Relaxed structures from a DFT study of an adatom of Mo on free-standing monolayer 2H-MoSe2

They can include metastable forms and reference structures, such as a clean host or a free molecule. Learned potentials proposed many of the starting structures, and made any amorphous part.

A slab (Mo37Se72, charge -1, net moment 3 μB), relaxed in r2SCAN+rVV10:
109
Lattice="19.822 0 0 -9.911 17.1663 0 0 0 19" pbc="T T F"
Se 0 2.074 7.471
Se -1.636 16.195 7.548
Se 1.637 16.195 7.548
Se 6.611 1.933 7.583
Se 9.912 1.936 7.567
Se 13.213 1.933 7.583
Se -1.667 4.766 7.634
Se 1.669 4.766 7.633
Se 4.959 4.779 7.629
Se 8.264 4.813 7.611
Se 11.559 4.813 7.611
Se 14.864 4.779 7.629
Se -3.311 7.62 7.635
Se 0.001 7.606 7.624
Se 3.312 7.62 7.635
Se -1.654 10.458 7.611
Se 1.655 10.458 7.611
Se -3.295 13.32 7.606
Se 0.001 13.314 7.574
Se 3.297 13.32 7.606
Se -4.928 16.195 7.648
Se 4.93 16.195 7.648
Se 3.316 1.857 7.664
Se 16.507 1.857 7.664
Se 6.626 7.665 7.654
Se 9.912 7.687 7.665
Se 13.198 7.665 7.654
Se -4.965 10.484 7.654
Se 4.967 10.484 7.654
Se 8.291 10.555 7.717
Se 11.532 10.555 7.717
Se -6.592 13.344 7.694
Se 6.593 13.344 7.694
Se -8.146 16.153 7.693
Se 8.148 16.153 7.694
Se 9.912 13.467 7.857
Mo 0.002 0.066 9.022
Mo 6.681 0.011 9.225
Mo 9.912 0.001 9.203
Mo 13.143 0.011 9.226
Mo 8.267 2.881 9.239
Mo 11.556 2.881 9.239
Mo -1.628 14.291 9.231
Mo 1.63 14.291 9.231
Mo 1.648 2.85 9.272
Mo 18.175 2.849 9.272
Mo 4.977 2.864 9.274
Mo 14.847 2.865 9.275
Mo 0.001 5.707 9.284
Mo 3.309 5.719 9.294
Mo 6.615 5.737 9.286
Mo 9.912 5.748 9.284
Mo 13.209 5.737 9.286
Mo 16.514 5.719 9.294
Mo -4.946 8.576 9.305
Mo -1.647 8.564 9.283
Mo 1.648 8.564 9.283
Mo 4.947 8.576 9.305
Mo 8.261 8.614 9.337
Mo 11.562 8.614 9.337
Mo -6.577 11.439 9.347
Mo -3.278 11.426 9.282
Mo 0.001 11.422 9.256
Mo 3.28 11.426 9.282
Mo 6.578 11.439 9.347
Mo -4.884 14.275 9.311
Mo 4.886 14.275 9.311
Mo 9.912 11.499 9.407
Mo -6.514 17.13 9.378
Mo 6.515 17.131 9.378
Mo -8.086 14.316 9.467
Mo 8.087 14.316 9.467
Se 0.001 1.769 10.905
Se 3.325 1.931 10.945
Se 6.646 1.911 10.904
Se 9.912 1.904 10.877
Se 13.178 1.911 10.904
Se 16.498 1.931 10.946
Se -1.648 4.744 10.941
Se 1.65 4.744 10.941
Se 4.97 4.764 10.94
Se 8.267 4.766 10.925
Se 11.556 4.766 10.925
Se 14.853 4.765 10.94
Se 0.001 7.609 10.942
Se -1.63 10.472 10.933
Se 1.631 10.472 10.933
Se -3.221 13.331 10.936
Se 0.001 13.34 10.897
Se 3.223 13.331 10.936
Se -4.752 16.209 10.931
Se -1.601 16.209 10.878
Se 1.603 16.209 10.879
Se 4.754 16.209 10.931
Se -3.29 7.616 10.954
Se 3.291 7.615 10.954
Se 6.601 7.627 10.964
Se 9.912 7.632 10.974
Se 13.222 7.627 10.964
Se -4.906 10.468 10.969
Se 4.907 10.468 10.969
Se 8.244 10.509 11.022
Se 11.579 10.509 11.022
Se -6.454 13.285 11.051
Se 6.455 13.285 11.051
Se 9.912 13.512 11.104
Mo 9.912 16.186 11.061
Se -7.578 16.078 11.529
Se 7.581 16.078 11.527

A slab (Mo37Se72, charge -1, net moment 3 μB), relaxed in r2SCAN+rVV10:
109
Lattice="19.822 0 0 -9.911 17.1663 0 0 0 19" pbc="T T F"
Se -0.007 1.894 7.202
Se 3.305 1.907 7.175
Se 6.615 1.911 7.168
Se 9.922 1.909 7.181
Se 13.226 1.895 7.208
Se 16.522 1.876 7.23
Se -1.657 4.755 7.187
Se 1.649 4.77 7.167
Se 4.962 4.775 7.171
Se 8.266 4.776 7.181
Se 11.566 4.77 7.189
Se 14.868 4.761 7.19
Se -3.31 7.626 7.178
Se -0.004 7.628 7.171
Se 3.304 7.633 7.174
Se 6.617 7.644 7.201
Se 9.906 7.644 7.208
Se 13.209 7.634 7.19
Se -4.97 10.492 7.187
Se -1.655 10.487 7.17
Se 1.657 10.493 7.184
Se 4.968 10.503 7.222
Se 11.537 10.509 7.23
Se -3.304 13.348 7.167
Se 0.004 13.35 7.174
Se -6.623 13.352 7.201
Se 3.321 13.355 7.222
Se -8.25 16.218 7.192
Se -4.955 16.214 7.175
Se -1.643 16.214 7.17
Se 1.67 16.213 7.2
Se 8.256 10.508 7.255
Se 9.861 13.38 7.339
Se 4.97 16.2 7.256
Se 8.26 16.157 7.338
Se 6.648 13.374 7.361
Mo 3.315 0.006 8.846
Mo 6.615 0.004 8.824
Mo 9.911 0.001 8.838
Mo 1.659 2.875 8.832
Mo 4.963 2.866 8.824
Mo 8.263 2.863 8.831
Mo 11.564 2.863 8.847
Mo -3.302 5.724 8.841
Mo -0.001 5.724 8.83
Mo 3.301 5.722 8.825
Mo 6.608 5.721 8.838
Mo 9.914 5.721 8.847
Mo 13.218 5.724 8.845
Mo -4.953 8.583 8.841
Mo -1.654 8.581 8.829
Mo 1.644 8.578 8.831
Mo -3.303 11.442 8.829
Mo -0.008 11.44 8.831
Mo -4.94 14.305 8.831
Mo -1.653 14.303 8.824
Mo 0.07 0.005 8.872
Mo 13.213 -0.001 8.883
Mo 16.489 0.004 8.926
Mo -1.65 2.865 8.865
Mo 14.867 2.87 8.862
Mo 4.941 8.57 8.851
Mo 8.258 8.581 8.883
Mo 11.571 8.578 8.862
Mo -6.603 11.443 8.865
Mo 3.288 11.435 8.87
Mo 6.595 11.396 8.928
Mo 9.898 11.416 8.926
Mo 1.634 14.299 8.851
Mo 4.908 14.316 8.928
Mo -8.22 14.362 8.872
Mo 8.261 14.308 9.056
Se 0.031 1.936 10.508
Se 3.317 1.922 10.487
Se 6.61 1.908 10.482
Se 9.906 1.908 10.494
Se 13.207 1.922 10.519
Se 16.511 1.947 10.538
Se -1.646 4.783 10.502
Se 1.654 4.777 10.487
Se 4.952 4.766 10.484
Se 8.257 4.763 10.494
Se 11.565 4.769 10.502
Se 14.869 4.783 10.507
Se -3.299 7.632 10.495
Se -0.006 7.628 10.487
Se 3.285 7.613 10.493
Se 6.594 7.61 10.512
Se 9.92 7.615 10.519
Se 13.229 7.624 10.507
Se 4.906 10.436 10.538
Se -4.94 10.488 10.502
Se -1.656 10.486 10.486
Se 1.625 10.475 10.501
Se 11.593 10.464 10.537
Se -3.295 13.349 10.486
Se -0.023 13.343 10.492
Se 3.231 13.335 10.539
Se -6.566 13.364 10.507
Se -4.936 16.216 10.487
Se -1.655 16.21 10.483
Se 1.629 16.21 10.512
Se 8.255 10.458 10.583
Se -8.215 16.238 10.552
Se 4.926 16.224 10.581
Se 10.092 13.289 10.732
Se 8.295 16.393 10.725
Se 6.356 13.207 10.756
Mo 8.213 14.274 11.833

A slab (Mo37Se72, charge -1, net moment 5 μB), relaxed in r2SCAN+rVV10:
109
Lattice="19.822 0 0 -9.911 17.1663 0 0 0 19" pbc="T T F"
Se 0.002 1.898 6.903
Se 3.304 1.906 6.891
Se 6.608 1.906 6.884
Se 9.913 1.907 6.884
Se 13.216 1.905 6.891
Se 16.519 1.898 6.902
Se -1.651 4.762 6.891
Se 1.653 4.766 6.888
Se 4.957 4.768 6.884
Se 8.259 4.768 6.884
Se 11.564 4.767 6.884
Se 14.868 4.767 6.887
Se -3.303 7.628 6.886
Se 0.002 7.629 6.886
Se 3.305 7.631 6.887
Se 6.61 7.63 6.891
Se 9.911 7.631 6.89
Se 13.214 7.63 6.887
Se -4.959 10.494 6.891
Se -1.651 10.492 6.887
Se 1.659 10.493 6.892
Se 4.965 10.494 6.902
Se 8.26 10.491 6.907
Se 11.555 10.494 6.902
Se -6.613 13.356 6.902
Se -3.304 13.351 6.887
Se 0.003 13.353 6.888
Se 3.313 13.357 6.904
Se 6.624 13.359 6.948
Se 9.898 13.36 6.947
Se -8.259 16.211 6.907
Se -4.956 16.213 6.891
Se -1.651 16.213 6.885
Se 1.655 16.212 6.891
Se 4.958 16.211 6.907
Se 8.26 16.195 6.947
Mo 6.611 0.001 8.541
Mo 9.91 0.001 8.541
Mo 1.656 2.864 8.548
Mo 4.958 2.862 8.541
Mo 8.26 2.861 8.538
Mo 11.562 2.862 8.541
Mo 14.864 2.864 8.547
Mo -3.303 5.722 8.542
Mo 0.001 5.722 8.542
Mo 3.306 5.722 8.54
Mo 6.608 5.719 8.541
Mo 9.912 5.719 8.54
Mo 13.215 5.721 8.54
Mo -4.954 8.582 8.542
Mo -1.651 8.583 8.54
Mo 1.653 8.583 8.542
Mo 4.955 8.578 8.548
Mo 11.565 8.578 8.547
Mo -3.303 11.444 8.542
Mo 0.001 11.444 8.543
Mo -4.949 14.307 8.548
Mo -1.651 14.306 8.541
Mo 1.649 14.307 8.548
Mo 0.016 0.004 8.571
Mo 3.311 0.003 8.552
Mo 13.21 0.003 8.552
Mo 16.504 0.006 8.57
Mo -1.651 2.859 8.554
Mo 8.26 8.576 8.551
Mo -6.607 11.444 8.554
Mo 3.306 11.445 8.555
Mo 6.611 11.427 8.57
Mo 9.908 11.429 8.57
Mo -8.244 14.316 8.57
Mo 4.946 14.316 8.571
Mo 8.261 14.305 8.621
Se 0.01 1.925 10.213
Se 3.312 1.914 10.202
Se 6.611 1.908 10.195
Se 9.91 1.909 10.195
Se 13.208 1.914 10.201
Se 16.511 1.925 10.213
Se -1.651 4.774 10.2
Se 1.655 4.773 10.198
Se 4.958 4.768 10.196
Se 8.26 4.765 10.194
Se 11.563 4.767 10.196
Se 14.866 4.773 10.198
Se -3.302 7.629 10.196
Se 0 7.63 10.196
Se 3.301 7.625 10.199
Se 6.606 7.619 10.202
Se 9.915 7.619 10.201
Se 13.218 7.625 10.198
Se -4.949 10.488 10.2
Se -1.652 10.489 10.196
Se 1.648 10.487 10.201
Se 4.945 10.473 10.214
Se 8.259 10.467 10.226
Se 11.575 10.473 10.213
Se -6.586 13.349 10.213
Se -3.297 13.35 10.199
Se -0.004 13.351 10.199
Se 3.285 13.35 10.214
Se -8.237 16.223 10.226
Se -4.944 16.216 10.202
Se -1.651 16.214 10.196
Se 1.644 16.215 10.202
Se 4.938 16.225 10.227
Se 6.558 13.321 10.265
Se 9.964 13.322 10.263
Se 8.259 16.272 10.264
Mo 8.262 14.305 12.116

A slab (Mo37Se72, charge -1, net moment 1 μB), relaxed in r2SCAN+rVV10:
109
Lattice="19.822 0 0 -9.911 17.1663 0 0 0 19" pbc="T T F"
Se 3.31 1.91 7.249
Se 6.606 1.91 7.214
Se 9.916 1.909 7.201
Se 13.229 1.908 7.221
Se 1.648 4.746 7.242
Se 4.957 4.765 7.216
Se 8.264 4.772 7.202
Se 11.571 4.77 7.206
Se 14.877 4.758 7.227
Se -3.3 7.623 7.212
Se -0.002 7.611 7.219
Se 3.301 7.626 7.204
Se 6.612 7.634 7.204
Se 9.916 7.637 7.208
Se 13.217 7.632 7.212
Se -4.958 10.495 7.212
Se -1.656 10.486 7.206
Se 1.647 10.485 7.201
Se 4.954 10.491 7.203
Se 8.268 10.505 7.225
Se 11.558 10.507 7.23
Se -0.005 13.347 7.2
Se -3.318 13.356 7.217
Se 3.306 13.351 7.209
Se 6.615 13.36 7.239
Se -4.972 16.218 7.239
Se -1.654 16.21 7.2
Se 1.651 16.209 7.2
Se 4.965 16.214 7.236
Se 16.531 1.901 7.264
Se -1.643 4.736 7.253
Se -6.629 13.374 7.254
Se 9.912 13.37 7.272
Se 0.009 1.844 7.38
Se -8.304 16.25 7.377
Se 8.286 16.229 7.351
Mo 3.351 0.05 8.926
Mo 6.626 -0.001 8.869
Mo 16.471 0.017 8.928
Mo 1.719 2.87 8.927
Mo 4.97 2.868 8.89
Mo 8.268 2.865 8.859
Mo 11.563 2.862 8.863
Mo 14.864 2.86 8.9
Mo 18.134 2.857 8.941
Mo -3.303 5.731 8.882
Mo 0.004 5.721 8.898
Mo 3.312 5.735 8.872
Mo 6.615 5.728 8.861
Mo 9.916 5.725 8.86
Mo 13.216 5.724 8.869
Mo -4.951 8.585 8.867
Mo -1.651 8.583 8.868
Mo 1.651 8.583 8.863
Mo 4.953 8.584 8.858
Mo 8.261 8.584 8.866
Mo 11.565 8.585 8.87
Mo -6.598 11.439 8.883
Mo -3.301 11.443 8.867
Mo -0.002 11.441 8.858
Mo 3.296 11.439 8.86
Mo 6.593 11.432 8.875
Mo 9.91 11.446 8.905
Mo -4.95 14.307 8.896
Mo -1.65 14.303 8.861
Mo 1.644 14.3 8.858
Mo 4.94 14.297 8.887
Mo 8.248 14.263 8.935
Mo 11.551 14.28 8.945
Mo 0 17.163 8.855
Mo 3.285 17.16 8.871
Mo 9.88 17.141 9.066
Se 6.634 1.911 10.527
Se 9.913 1.905 10.514
Se 13.196 1.903 10.532
Se 4.972 4.788 10.529
Se 8.266 4.772 10.515
Se 11.561 4.77 10.519
Se 14.86 4.78 10.538
Se -3.303 7.641 10.531
Se 0.002 7.642 10.532
Se 3.307 7.642 10.523
Se 6.607 7.632 10.517
Se 9.912 7.628 10.521
Se 13.218 7.631 10.524
Se -4.943 10.484 10.531
Se -1.648 10.491 10.522
Se 1.647 10.49 10.518
Se 4.939 10.479 10.522
Se 8.247 10.478 10.536
Se 11.571 10.48 10.54
Se -3.288 13.346 10.531
Se -0.002 13.346 10.516
Se 3.281 13.339 10.525
Se -1.637 16.208 10.52
Se 1.634 16.204 10.519
Se 3.351 1.932 10.595
Se 16.487 1.913 10.598
Se -1.668 4.8 10.559
Se 1.683 4.807 10.553
Se -6.581 13.32 10.56
Se 6.564 13.307 10.554
Se 9.903 13.328 10.601
Se -4.9 16.218 10.551
Se 4.894 16.2 10.551
Se 0.034 2.132 10.814
Se -8.029 16.128 10.809
Se 8.035 16.092 10.753
Mo 9.902 17.147 11.8

A slab (Mo37Se72, charge -1, net moment 3 μB), relaxed in HSE06:
109
Lattice="19.6876 0 0 -9.8438 17.05 0 0 0 19" pbc="T T F"
Se 0 2.064 7.483
Se -1.627 16.087 7.549
Se 1.627 16.087 7.549
Se 6.563 1.922 7.585
Se 9.844 1.925 7.568
Se 13.125 1.921 7.585
Se -1.656 4.737 7.636
Se 1.656 4.737 7.636
Se 4.924 4.747 7.631
Se 14.764 4.747 7.63
Se 8.207 4.782 7.61
Se 11.481 4.782 7.61
Se -3.289 7.57 7.635
Se 0 7.557 7.625
Se 3.289 7.57 7.636
Se -1.644 10.39 7.612
Se 1.644 10.39 7.612
Se -3.275 13.232 7.609
Se 0 13.226 7.575
Se 3.275 13.232 7.609
Se 3.291 1.843 7.673
Se 16.397 1.842 7.674
Se 6.58 7.614 7.655
Se 9.844 7.637 7.665
Se 13.108 7.614 7.654
Se -4.933 10.415 7.656
Se 4.933 10.415 7.657
Se 8.235 10.485 7.723
Se 11.453 10.485 7.722
Se -6.548 13.255 7.704
Se 6.548 13.255 7.704
Se -8.097 16.042 7.715
Se 8.098 16.042 7.715
Se -4.9 16.087 7.656
Se 4.901 16.087 7.656
Se 9.844 13.378 7.869
Mo 0 0.08 9.05
Mo 6.635 0.013 9.221
Mo 9.844 0.002 9.196
Mo 13.053 0.013 9.222
Mo 8.211 2.863 9.232
Mo 11.477 2.863 9.232
Mo 0 11.346 9.249
Mo -1.618 14.196 9.225
Mo 1.618 14.196 9.225
Mo -1.637 2.84 9.273
Mo 1.638 2.84 9.272
Mo 4.942 2.847 9.271
Mo 14.746 2.847 9.271
Mo 0 5.674 9.279
Mo 3.286 5.684 9.288
Mo 6.57 5.699 9.279
Mo 9.844 5.709 9.276
Mo 13.118 5.699 9.278
Mo 16.402 5.683 9.288
Mo -4.912 8.519 9.298
Mo -1.636 8.509 9.275
Mo 1.637 8.509 9.276
Mo 4.913 8.519 9.299
Mo 8.204 8.555 9.331
Mo 11.484 8.555 9.331
Mo 3.256 11.35 9.277
Mo -6.531 11.36 9.346
Mo -3.256 11.35 9.276
Mo 6.531 11.36 9.346
Mo -4.848 14.179 9.311
Mo 4.848 14.179 9.311
Mo 9.844 11.417 9.408
Mo -6.468 17.017 9.382
Mo 6.469 17.016 9.383
Mo -8.028 14.212 9.474
Mo 8.028 14.211 9.473
Se 0 1.785 10.907
Se 3.303 1.925 10.937
Se 6.602 1.901 10.891
Se 9.844 1.893 10.862
Se 13.086 1.9 10.891
Se 16.385 1.925 10.937
Se -1.639 4.722 10.931
Se 1.639 4.722 10.931
Se 4.937 4.736 10.927
Se 8.211 4.735 10.91
Se 11.477 4.735 10.91
Se 14.751 4.736 10.927
Se -3.268 7.567 10.94
Se 0 7.563 10.929
Se 3.268 7.567 10.94
Se -1.618 10.403 10.919
Se 1.618 10.403 10.919
Se -3.195 13.241 10.926
Se 3.195 13.241 10.926
Se 0 13.252 10.884
Se -4.716 16.101 10.923
Se -1.59 16.102 10.866
Se 1.59 16.102 10.866
Se 4.716 16.101 10.923
Se 6.555 7.575 10.951
Se 9.844 7.579 10.96
Se 13.133 7.575 10.95
Se -4.87 10.395 10.957
Se 4.87 10.395 10.957
Se 8.184 10.432 11.012
Se 11.504 10.431 11.012
Se -6.399 13.188 11.048
Se 6.4 13.19 11.049
Se 9.844 13.4 11.094
Mo 9.843 16.074 11.066
Se -7.52 15.958 11.512
Se 7.52 15.961 11.517

A slab (Mo37Se72, charge -2, net moment 2 μB), relaxed in r2SCAN+rVV10:
109
Lattice="19.822 0 0 -9.911 17.1663 0 0 0 19" pbc="T T F"
Se -0.006 1.891 7.216
Se 3.297 1.898 7.2
Se 6.605 1.906 7.186
Se 9.914 1.906 7.186
Se 13.222 1.898 7.2
Se 16.526 1.891 7.216
Se -1.651 4.761 7.192
Se 1.648 4.769 7.184
Se 4.955 4.77 7.187
Se 8.26 4.772 7.187
Se 11.564 4.77 7.187
Se 14.871 4.769 7.184
Se -3.302 7.63 7.183
Se -0.001 7.63 7.183
Se 3.302 7.633 7.185
Se 6.613 7.641 7.201
Se 9.906 7.641 7.2
Se 13.217 7.633 7.184
Se -4.962 10.494 7.192
Se -1.651 10.489 7.183
Se 1.658 10.494 7.192
Se 4.967 10.505 7.216
Se 8.259 10.495 7.223
Se 11.552 10.505 7.216
Se -3.305 13.348 7.184
Se 0.002 13.348 7.184
Se -6.625 13.354 7.216
Se 3.321 13.354 7.216
Se -8.262 16.211 7.222
Se -4.967 16.212 7.2
Se -1.651 16.212 7.187
Se 1.664 16.212 7.2
Se 4.959 16.211 7.222
Se 6.653 13.378 7.34
Se 9.866 13.378 7.34
Se 8.26 16.16 7.34
Mo 6.61 0 8.844
Mo 9.909 0 8.844
Mo 4.957 2.863 8.844
Mo 8.26 2.861 8.841
Mo 11.562 2.863 8.844
Mo -3.301 5.728 8.842
Mo -0.001 5.728 8.843
Mo 3.299 5.725 8.84
Mo 6.607 5.721 8.845
Mo 9.912 5.721 8.844
Mo 13.22 5.725 8.84
Mo -4.949 8.582 8.842
Mo -1.651 8.583 8.84
Mo 1.646 8.581 8.843
Mo -3.299 11.44 8.842
Mo -0.004 11.44 8.842
Mo -1.651 14.3 8.84
Mo 0.051 0.007 8.894
Mo 3.303 -0.001 8.873
Mo 13.216 -0.001 8.873
Mo 16.468 0.007 8.894
Mo -1.651 2.871 8.867
Mo 1.653 2.877 8.851
Mo 14.866 2.877 8.85
Mo 4.943 8.575 8.851
Mo 8.26 8.586 8.874
Mo 11.576 8.575 8.851
Mo -6.598 11.439 8.867
Mo 3.295 11.439 8.867
Mo 6.626 11.397 8.895
Mo 9.892 11.397 8.895
Mo -8.227 14.346 8.894
Mo -4.941 14.299 8.85
Mo 1.638 14.299 8.85
Mo 4.924 14.345 8.894
Mo 8.259 14.306 9.044
Se 0.018 1.939 10.523
Se 3.307 1.919 10.509
Se 6.609 1.908 10.498
Se 9.91 1.908 10.498
Se 13.212 1.92 10.509
Se 16.501 1.939 10.522
Se -1.651 4.783 10.507
Se 1.651 4.782 10.503
Se 4.953 4.77 10.497
Se 8.26 4.767 10.498
Se 11.567 4.771 10.497
Se 14.868 4.782 10.503
Se -3.3 7.631 10.5
Se -0.003 7.631 10.5
Se 3.292 7.624 10.503
Se 6.599 7.621 10.51
Se 9.921 7.621 10.51
Se 13.227 7.624 10.503
Se -4.942 10.483 10.507
Se -1.651 10.486 10.5
Se 1.639 10.483 10.507
Se 4.936 10.459 10.523
Se 11.582 10.459 10.523
Se -3.292 13.344 10.503
Se -0.011 13.344 10.503
Se -6.57 13.351 10.522
Se 3.267 13.351 10.523
Se -4.943 16.209 10.509
Se -1.651 16.209 10.497
Se 1.64 16.209 10.509
Se 8.259 10.47 10.576
Se -8.24 16.223 10.575
Se 4.937 16.223 10.575
Se 6.429 13.249 10.773
Se 10.092 13.249 10.774
Se 8.26 16.42 10.773
Mo 8.26 14.306 11.817

A slab (Mo37Se72, charge -2, net moment 4 μB), relaxed in r2SCAN+rVV10:
109
Lattice="19.822 0 0 -9.911 17.1663 0 0 0 19" pbc="T T F"
Se 0 1.896 6.908
Se 3.303 1.904 6.894
Se 6.607 1.907 6.886
Se 9.912 1.906 6.886
Se 13.216 1.904 6.894
Se 16.519 1.896 6.908
Se -1.652 4.761 6.892
Se 1.651 4.766 6.89
Se 4.956 4.768 6.884
Se 8.259 4.769 6.886
Se 11.563 4.768 6.884
Se 14.867 4.766 6.89
Se -3.305 7.629 6.888
Se 0.001 7.629 6.888
Se 3.305 7.63 6.89
Se 6.609 7.631 6.894
Se 9.909 7.631 6.894
Se 13.213 7.63 6.89
Se -4.962 10.494 6.892
Se -1.652 10.491 6.888
Se 1.658 10.494 6.892
Se 4.965 10.496 6.908
Se 8.259 10.492 6.91
Se 11.554 10.496 6.908
Se -6.617 13.356 6.908
Se -3.305 13.352 6.89
Se 0.002 13.352 6.89
Se 3.313 13.356 6.908
Se -8.261 16.211 6.91
Se -4.958 16.213 6.894
Se -1.652 16.212 6.884
Se 1.655 16.213 6.894
Se 4.958 16.211 6.91
Se 6.624 13.36 6.961
Se 9.895 13.36 6.961
Se 8.259 16.194 6.961
Mo 6.612 -0.001 8.54
Mo 9.907 -0.001 8.54
Mo 1.656 2.864 8.548
Mo 4.958 2.865 8.54
Mo 8.259 2.861 8.537
Mo 11.561 2.865 8.54
Mo 14.863 2.864 8.548
Mo -3.301 5.721 8.542
Mo -0.003 5.721 8.542
Mo 3.308 5.72 8.54
Mo 6.605 5.718 8.54
Mo 9.914 5.718 8.54
Mo 13.211 5.719 8.54
Mo -4.955 8.586 8.542
Mo -1.652 8.583 8.539
Mo 1.651 8.586 8.542
Mo 4.955 8.578 8.548
Mo 11.564 8.577 8.548
Mo -3.306 11.442 8.542
Mo 0.002 11.442 8.542
Mo -4.95 14.307 8.548
Mo -1.652 14.309 8.54
Mo 1.647 14.307 8.548
Mo 0.022 0.003 8.576
Mo 3.306 0.001 8.553
Mo 13.212 0.001 8.553
Mo 16.496 0.003 8.576
Mo -1.652 2.864 8.556
Mo 8.259 8.58 8.554
Mo -6.605 11.442 8.556
Mo 3.301 11.442 8.556
Mo 6.616 11.423 8.576
Mo 9.903 11.423 8.576
Mo -8.245 14.323 8.576
Mo 4.942 14.322 8.576
Mo 8.259 14.305 8.636
Se 0.009 1.928 10.213
Se 3.312 1.914 10.2
Se 6.61 1.908 10.191
Se 9.909 1.908 10.191
Se 13.206 1.914 10.2
Se 16.509 1.928 10.213
Se -1.652 4.775 10.2
Se 1.654 4.774 10.195
Se 4.956 4.768 10.195
Se 8.259 4.765 10.191
Se 11.562 4.767 10.195
Se 14.864 4.774 10.195
Se -3.303 7.63 10.193
Se -0.001 7.63 10.193
Se 3.299 7.624 10.195
Se 6.605 7.618 10.2
Se 9.913 7.618 10.2
Se 13.219 7.624 10.195
Se -4.949 10.487 10.2
Se -1.652 10.489 10.193
Se 1.646 10.487 10.2
Se 4.942 10.472 10.213
Se 8.259 10.464 10.232
Se 11.576 10.472 10.213
Se -6.585 13.349 10.213
Se 3.281 13.349 10.213
Se -3.297 13.35 10.195
Se -0.006 13.35 10.195
Se -8.237 16.225 10.232
Se -4.945 16.216 10.2
Se -1.652 16.213 10.195
Se 1.641 16.216 10.2
Se 4.933 16.225 10.232
Se 6.55 13.318 10.266
Se 9.969 13.318 10.265
Se 8.259 16.279 10.266
Mo 8.26 14.304 12.116

A slab (Mo37Se72, charge -2, net moment 6 μB), relaxed in r2SCAN+rVV10:
109
Lattice="19.822 0 0 -9.911 17.1663 0 0 0 19" pbc="T T F"
Se 0 1.897 6.914
Se 3.303 1.904 6.9
Se 6.607 1.907 6.891
Se 9.912 1.907 6.891
Se 13.216 1.905 6.9
Se 16.519 1.898 6.914
Se -1.651 4.762 6.899
Se 1.652 4.766 6.896
Se 4.956 4.768 6.891
Se 8.26 4.769 6.891
Se 11.564 4.769 6.891
Se 14.868 4.767 6.896
Se -3.303 7.629 6.894
Se 0.002 7.629 6.894
Se 3.306 7.631 6.895
Se 6.61 7.631 6.9
Se 9.91 7.632 6.9
Se 13.214 7.631 6.896
Se -4.961 10.494 6.899
Se -1.651 10.492 6.893
Se 1.659 10.494 6.899
Se 4.965 10.495 6.914
Se 8.26 10.492 6.918
Se 11.555 10.495 6.914
Se -6.615 13.356 6.914
Se -3.305 13.352 6.895
Se 0.003 13.352 6.895
Se 3.313 13.357 6.914
Se -8.261 16.211 6.918
Se -4.958 16.213 6.9
Se -1.652 16.213 6.891
Se 1.655 16.214 6.9
Se 4.957 16.212 6.918
Se 6.624 13.361 6.97
Se 9.894 13.361 6.97
Se 8.259 16.193 6.97
Mo 6.611 0 8.546
Mo 9.908 0 8.546
Mo 4.958 2.863 8.546
Mo 8.26 2.861 8.543
Mo 11.561 2.864 8.546
Mo -3.301 5.723 8.548
Mo -0.001 5.722 8.548
Mo 3.306 5.721 8.546
Mo 6.606 5.719 8.546
Mo 9.913 5.719 8.546
Mo 13.213 5.721 8.546
Mo -4.953 8.585 8.548
Mo -1.651 8.583 8.545
Mo 1.652 8.585 8.548
Mo -3.303 11.443 8.548
Mo 0.002 11.443 8.548
Mo -1.651 14.307 8.545
Mo 0.021 0.007 8.583
Mo 3.309 0.003 8.56
Mo 13.21 0.003 8.56
Mo 16.497 0.007 8.584
Mo -1.651 2.863 8.563
Mo 1.657 2.865 8.554
Mo 14.863 2.865 8.555
Mo 4.955 8.577 8.555
Mo 8.259 8.577 8.56
Mo 11.565 8.577 8.555
Mo -6.605 11.443 8.563
Mo 3.302 11.443 8.563
Mo 6.613 11.422 8.583
Mo 9.906 11.422 8.584
Mo -8.242 14.32 8.583
Mo -4.95 14.307 8.554
Mo 1.647 14.308 8.554
Mo 4.939 14.321 8.583
Mo 8.259 14.305 8.647
Se 0.01 1.93 10.22
Se 3.313 1.915 10.206
Se 6.61 1.909 10.197
Se 9.909 1.909 10.197
Se 13.206 1.916 10.206
Se 16.509 1.931 10.221
Se -1.651 4.776 10.206
Se 1.655 4.775 10.202
Se 4.957 4.767 10.2
Se 8.26 4.765 10.197
Se 11.563 4.768 10.2
Se 14.865 4.776 10.202
Se -3.301 7.631 10.199
Se 0 7.63 10.199
Se 3.3 7.624 10.202
Se 6.605 7.617 10.207
Se 9.914 7.618 10.207
Se 13.22 7.625 10.202
Se -4.948 10.487 10.206
Se -1.651 10.489 10.199
Se 1.646 10.487 10.206
Se 4.941 10.471 10.22
Se 8.26 10.463 10.238
Se 11.578 10.471 10.22
Se -6.582 13.349 10.22
Se -3.296 13.35 10.201
Se 3.28 13.349 10.22
Se -0.006 13.35 10.202
Se -8.236 16.226 10.236
Se -4.944 16.216 10.206
Se -1.652 16.213 10.2
Se 1.64 16.216 10.207
Se 4.932 16.226 10.238
Se 6.547 13.317 10.274
Se 9.971 13.317 10.274
Se 8.26 16.282 10.274
Mo 8.259 14.304 12.109
